Relaxed structures: P63mc CdBr2(0001) on P42/ncm AuBr(001)

6 cells of CdBr2(0001) on 5 of AuBr(001), with [11-20] along [100]; the film is strained by +4.9% and +0.9% in the plane and −2.1% along its normal. The learned potential PET-MAD placed the film on the substrate, for up to three pairs of terminations. DFT then relaxed up to 6 Å on each side of the interface, with the rest of the substrate held and the rest of the film rigid, and the same atoms of each slab alone.

The interface (30 Au, 78 Br and 24 Cd atoms), relaxed in r2SCAN+rVV10:
132
Lattice="4.1836 0 0 0 20.9182 0 0 0 56" pbc="T T F"
Br 0.002 2.089 7.381
Br 0.002 6.273 7.381
Br 0.002 10.457 7.381
Br 0.002 14.64 7.381
Br 0.002 18.824 7.381
Au 1.048 1.041 9.374
Au 3.141 3.131 9.376
Au 1.048 5.225 9.374
Au 3.141 7.315 9.376
Au 1.048 9.409 9.374
Au 3.141 11.498 9.376
Au 1.048 13.592 9.374
Au 3.141 15.682 9.376
Au 1.048 17.776 9.374
Au 3.141 19.865 9.376
Br 2.095 4.176 11.36
Br 2.095 8.36 11.36
Br 2.095 12.544 11.36
Br 2.095 16.727 11.36
Br 2.095 20.911 11.36
Br 0 2.092 13.663
Br 0 6.276 13.663
Br 0 10.459 13.663
Br 0 14.643 13.663
Br 0 18.826 13.663
Au 3.138 1.046 15.649
Au 1.046 3.138 15.649
Au 3.138 5.23 15.649
Au 1.046 7.321 15.649
Au 3.138 9.413 15.649
Au 1.046 11.505 15.649
Au 3.138 13.597 15.649
Au 1.046 15.689 15.649
Au 3.138 17.78 15.649
Au 1.046 19.872 15.649
Br 2.092 0 17.635
Br 2.092 4.184 17.635
Br 2.092 8.367 17.635
Br 2.092 12.551 17.635
Br 2.092 16.735 17.635
Br 4.177 2.104 19.941
Br 0.018 10.441 19.909
Br 4.181 18.834 19.902
Br 0.01 6.261 19.95
Br 0.003 14.637 19.97
Au 1.067 1.053 21.913
Au 3.143 3.141 21.944
Au 1.05 5.216 21.948
Au 3.129 7.305 21.927
Au 1.049 9.389 21.904
Au 3.161 11.481 21.898
Au 1.07 13.577 21.94
Au 3.126 15.696 21.941
Au 1.036 17.791 21.897
Au 3.149 19.885 21.893
Br 2.151 0.027 23.893
Br 2.099 4.176 23.939
Br 2.051 8.33 23.908
Br 2.156 12.518 23.902
Br 2.042 16.755 23.903
Br 3.231 2.415 27.041
Br 1.11 5.953 27.05
Br 3.236 9.461 27.153
Br 1.089 12.933 27.24
Br 3.237 16.365 27.236
Br 1.101 19.828 27.16
Cd 1.13 3.616 28.542
Cd 3.208 0.134 28.632
Cd 3.216 7.104 28.595
Cd 1.127 10.591 28.699
Cd 1.128 17.557 28.735
Cd 3.201 14.074 28.769
Br 1.129 1.324 30.099
Br 3.218 4.761 30.056
Br 1.135 8.232 30.122
Br 3.206 11.729 30.213
Br 1.127 15.25 30.248
Br 3.207 18.762 30.189
Br 3.222 2.403 33.277
Br 1.13 5.889 33.277
Br 3.222 9.375 33.277
Br 1.13 12.862 33.277
Br 3.222 16.348 33.277
Br 1.13 19.834 33.277
Cd 1.13 1.239 34.793
Cd 3.222 4.725 34.793
Cd 1.13 8.211 34.793
Cd 3.222 11.698 34.793
Cd 1.13 15.184 34.793
Cd 3.222 18.67 34.793
Br 3.223 0.066 36.314
Br 1.131 3.552 36.314
Br 3.223 7.039 36.314
Br 1.131 10.525 36.314
Br 3.223 14.011 36.314
Br 1.131 17.498 36.314
Br 3.224 2.41 39.447
Br 1.132 5.896 39.447
Br 3.224 9.382 39.447
Br 1.132 12.869 39.447
Br 3.224 16.355 39.447
Br 1.132 19.841 39.447
Cd 3.227 0.089 40.967
Cd 1.135 3.576 40.967
Cd 3.227 7.062 40.967
Cd 1.135 10.548 40.967
Cd 3.227 14.035 40.967
Cd 1.135 17.521 40.967
Br 1.135 1.262 42.491
Br 3.227 4.749 42.491
Br 1.135 8.235 42.491
Br 3.227 11.721 42.491
Br 1.135 15.208 42.491
Br 3.227 18.694 42.491
Br 3.223 2.369 45.605
Br 1.131 5.856 45.605
Br 3.223 9.342 45.605
Br 1.131 12.828 45.605
Br 3.223 16.315 45.605
Br 1.131 19.801 45.605
Cd 1.129 1.205 47.113
Cd 3.221 4.691 47.113
Cd 1.129 8.178 47.113
Cd 3.221 11.664 47.113
Cd 1.129 15.15 47.113
Cd 3.221 18.637 47.113
Br 3.222 0.034 48.619
Br 1.13 3.521 48.619
Br 3.222 7.007 48.619
Br 1.13 10.493 48.619
Br 3.222 13.98 48.619
Br 1.13 17.466 48.619

The strained slab of P63mc CdBr2(0001) alone (48 Br and 24 Cd atoms), relaxed in r2SCAN+rVV10:
72
Lattice="4.1836 0 0 0 20.9182 0 0 0 34.56" pbc="T T F"
Br 3.219 2.439 6.545
Br 1.128 5.927 6.544
Br 3.219 9.413 6.544
Br 1.125 12.902 6.545
Br 3.218 16.385 6.543
Br 1.127 19.869 6.543
Cd 3.22 0.122 8.053
Cd 1.129 3.612 8.056
Cd 3.221 7.098 8.056
Cd 1.129 10.588 8.057
Cd 3.219 14.072 8.056
Cd 1.128 17.556 8.056
Br 1.13 1.289 9.56
Br 3.222 4.779 9.564
Br 1.13 8.266 9.566
Br 3.221 11.752 9.566
Br 1.128 15.237 9.568
Br 3.22 18.722 9.562
Br 3.222 2.403 12.675
Br 1.13 5.889 12.675
Br 3.222 9.375 12.675
Br 1.13 12.862 12.675
Br 3.222 16.348 12.675
Br 1.13 19.834 12.675
Cd 1.13 1.239 14.191
Cd 3.222 4.725 14.191
Cd 1.13 8.211 14.191
Cd 3.222 11.698 14.191
Cd 1.13 15.184 14.191
Cd 3.222 18.67 14.191
Br 3.223 0.066 15.712
Br 1.131 3.552 15.712
Br 3.223 7.039 15.712
Br 1.131 10.525 15.712
Br 3.223 14.011 15.712
Br 1.131 17.498 15.712
Br 3.224 2.41 18.845
Br 1.132 5.896 18.845
Br 3.224 9.382 18.845
Br 1.132 12.869 18.845
Br 3.224 16.355 18.845
Br 1.132 19.841 18.845
Cd 3.227 0.089 20.366
Cd 1.135 3.576 20.366
Cd 3.227 7.062 20.366
Cd 1.135 10.548 20.366
Cd 3.227 14.035 20.366
Cd 1.135 17.521 20.366
Br 1.135 1.262 21.889
Br 3.227 4.749 21.889
Br 1.135 8.235 21.889
Br 3.227 11.721 21.889
Br 1.135 15.208 21.889
Br 3.227 18.694 21.889
Br 3.223 2.369 25.003
Br 1.131 5.856 25.003
Br 3.223 9.342 25.003
Br 1.131 12.828 25.003
Br 3.223 16.315 25.003
Br 1.131 19.801 25.003
Cd 1.129 1.205 26.511
Cd 3.221 4.691 26.511
Cd 1.129 8.178 26.511
Cd 3.221 11.664 26.511
Cd 1.129 15.15 26.511
Cd 3.221 18.637 26.511
Br 3.222 0.034 28.017
Br 1.13 3.521 28.017
Br 3.222 7.007 28.017
Br 1.13 10.493 28.017
Br 3.222 13.98 28.017
Br 1.13 17.466 28.017
